Relaxed structures: Mg4Ga2N

Films of Mg4Ga2N with (110) faces were cut to different thicknesses. Each has the bulk's composition, and bare surfaces. Indices refer to the conventional cell of the ordered crystal (I41/amd). The in-plane lattice was held at the bulk's, and all atoms relaxed.

The (110) surface of Mg4Ga2N (I41/amd), 4.5 Å film, relaxed in r2SCAN:
21
Lattice="12.9821 0.007 0 -1.3789 5.8154 0 0 0 15.9916" pbc="T T F"
Ga 9.412 0.712 6.167
Ga 2.191 5.11 6.167
Mg 7.703 2.843 6.277
Mg 3.9 2.979 6.277
Mg 12.392 1.43 6.544
Mg -0.788 4.392 6.544
N 5.802 2.911 6.875
N 0 0 7.996
Mg 2.098 0.498 7.996
Mg 5.496 1.303 7.996
Ga 10.077 2.389 7.996
Ga 1.526 3.433 7.996
Mg 6.107 4.519 7.996
Mg 9.505 5.325 7.996
N 6.491 0.003 9.116
Mg -0.111 1.537 9.448
Mg 11.715 4.286 9.448
Mg 8.159 0.918 9.715
Mg 3.444 4.904 9.715
Ga 2.873 2.233 9.825
Ga 8.73 3.59 9.825

The (110) surface of Mg4Ga2N (I41/amd), 4.5 Å film, relaxed in PBEsol:
21
Lattice="12.966 -0.0003 0 -1.3804 5.8219 0 0 0 15.9916" pbc="T T F"
Ga 9.285 0.672 6.243
Ga 2.3 5.15 6.243
Mg 3.855 2.861 6.305
Mg 7.731 2.961 6.305
Mg 12.418 1.438 6.528
Mg -0.832 4.383 6.528
N 5.793 2.911 6.822
N 0 0 7.996
Mg 2.082 0.494 7.996
Mg 5.599 1.328 7.996
Ga 10.109 2.397 7.996
Ga 1.477 3.425 7.996
Mg 5.987 4.494 7.996
Mg 9.504 5.328 7.996
N 6.483 0 9.17
Mg -0.156 1.532 9.463
Mg 11.742 4.29 9.463
Mg 8.237 0.825 9.686
Ga 2.987 2.253 9.749
Ga 8.599 3.569 9.749
Mg 3.349 4.996 9.686

The (110) surface of Mg4Ga2N (I41/amd), 6.0 Å film, relaxed in r2SCAN:
28
Lattice="12.9821 0.007 0 -1.3789 5.8154 0 0 0 17.4874" pbc="T T F"
Mg 3.936 2.523 6.108
Mg 7.667 3.3 6.108
Ga 8.955 0.43 6.48
Ga 2.648 5.392 6.48
N 5.802 2.911 6.632
Mg 12.489 1.462 6.755
Mg -0.886 4.361 6.755
Ga 10.031 2.479 7.165
Ga 1.573 3.343 7.165
Mg 6.016 1.278 7.68
Mg 5.587 4.545 7.68
Mg 2.058 0.79 8.131
Mg 9.545 5.032 8.131
N 0 0 8.153
N 6.491 0.003 9.335
Mg 8.549 0.794 9.356
Mg 3.054 5.029 9.356
Mg 12.507 1.281 9.807
Mg -0.904 4.541 9.807
Ga 3.54 2.476 10.322
Ga 8.064 3.346 10.322
Mg 5.998 1.458 10.733
Mg 5.605 4.364 10.733
N -0.689 2.908 10.855
Ga 2.464 0.427 11.007
Ga 9.139 5.395 11.007
Mg 10.427 2.526 11.38
Mg 1.176 3.296 11.38

The (110) surface of Mg4Ga2N (I41/amd), 6.0 Å film, relaxed in PBEsol:
28
Lattice="12.966 -0.0003 0 -1.3804 5.8219 0 0 0 17.4874" pbc="T T F"
Mg 3.905 2.478 6.202
Mg 7.681 3.343 6.202
Ga 8.875 0.463 6.521
Ga 2.711 5.358 6.521
N 5.793 2.911 6.639
Mg 12.486 1.473 6.659
Mg -0.9 4.349 6.659
Ga 10.002 2.455 7.492
Ga 1.583 3.367 7.492
Mg 6.088 1.338 7.79
Mg 5.497 4.484 7.79
N 0 0 8.062
Mg 2.049 0.675 8.051
Mg 9.537 5.147 8.051
N 6.483 0 9.425
Mg 8.532 0.675 9.437
Mg 3.054 5.147 9.437
Mg 12.571 1.338 9.697
Mg -0.986 4.484 9.697
Ga 3.519 2.455 9.996
Ga 8.066 3.367 9.996
Mg 6.003 1.473 10.828
N -0.69 2.911 10.848
Mg 5.583 4.349 10.828
Ga 2.392 0.463 10.966
Ga 9.194 5.358 10.966
Mg 10.388 2.478 11.285
Mg 1.198 3.343 11.285

The (110) surface of Mg4Ga2N (I41/amd), 7.5 Å film, relaxed in r2SCAN:
35
Lattice="12.9821 0.007 0 -1.3789 5.8154 0 0 0 18.9832" pbc="T T F"
Mg 3.924 2.412 6.313
Mg 7.68 3.41 6.313
Ga 8.897 0.461 6.59
Mg 12.483 1.487 6.579
Mg -0.88 4.336 6.579
Ga 2.707 5.361 6.59
N 5.802 2.911 6.687
Ga 10.061 2.401 7.781
Ga 1.542 3.421 7.781
Mg 6.144 1.403 7.929
Mg 5.46 4.42 7.929
N 0 0 7.985
Mg 2.005 0.622 8.013
Mg 9.598 5.2 8.013
N 6.491 0.003 9.492
Mg 8.553 0.493 9.492
Mg 12.555 1.441 9.492
Ga 3.582 2.385 9.492
Ga 8.021 3.437 9.492
Mg -0.952 4.381 9.492
Mg 3.05 5.33 9.492
Mg 10.221 2.571 10.97
N -0.689 2.908 10.998
Mg 1.382 3.252 10.97
Mg 6.173 1.41 11.054
Mg 5.43 4.413 11.054
Ga 2.225 0.543 11.202
Ga 9.378 5.279 11.202
N 5.802 2.911 12.296
Ga 8.846 0.674 12.393
Mg 12.511 1.369 12.404
Mg -0.908 4.454 12.404
Ga 2.757 5.148 12.393
Mg 3.9 2.514 12.67
Mg 7.704 3.309 12.67

The (110) surface of Mg4Ga2N (I41/amd), 7.5 Å film, relaxed in PBEsol:
35
Lattice="12.966 -0.0003 0 -1.3804 5.8219 0 0 0 18.9832" pbc="T T F"
Mg 3.9 2.419 6.314
Mg 7.685 3.402 6.314
Ga 8.859 0.464 6.593
Mg 12.481 1.489 6.56
Mg -0.896 4.333 6.56
Ga 2.727 5.357 6.593
N 5.793 2.911 6.675
Ga 10.058 2.402 7.795
Ga 1.527 3.42 7.795
Mg 6.142 1.402 7.926
Mg 5.444 4.42 7.926
N 0 0 7.972
Mg 2.012 0.615 8.006
Mg 9.573 5.207 8.006
N 6.483 0 9.492
Mg 8.55 0.49 9.492
Mg 12.555 1.44 9.492
Ga 3.594 2.39 9.492
Ga 7.991 3.432 9.492
Mg -0.969 4.382 9.492
Mg 3.036 5.332 9.492
Mg 10.202 2.557 10.977
N -0.69 2.911 11.011
Mg 1.384 3.265 10.977
Mg 6.159 1.406 11.057
Mg 5.427 4.416 11.057
Ga 2.21 0.541 11.189
Ga 9.376 5.281 11.189
N 5.793 2.911 12.308
Ga 8.814 0.651 12.391
Mg 12.511 1.362 12.423
Mg -0.925 4.459 12.423
Ga 2.771 5.17 12.391
Mg 3.881 2.5 12.669
Mg 7.704 3.321 12.669
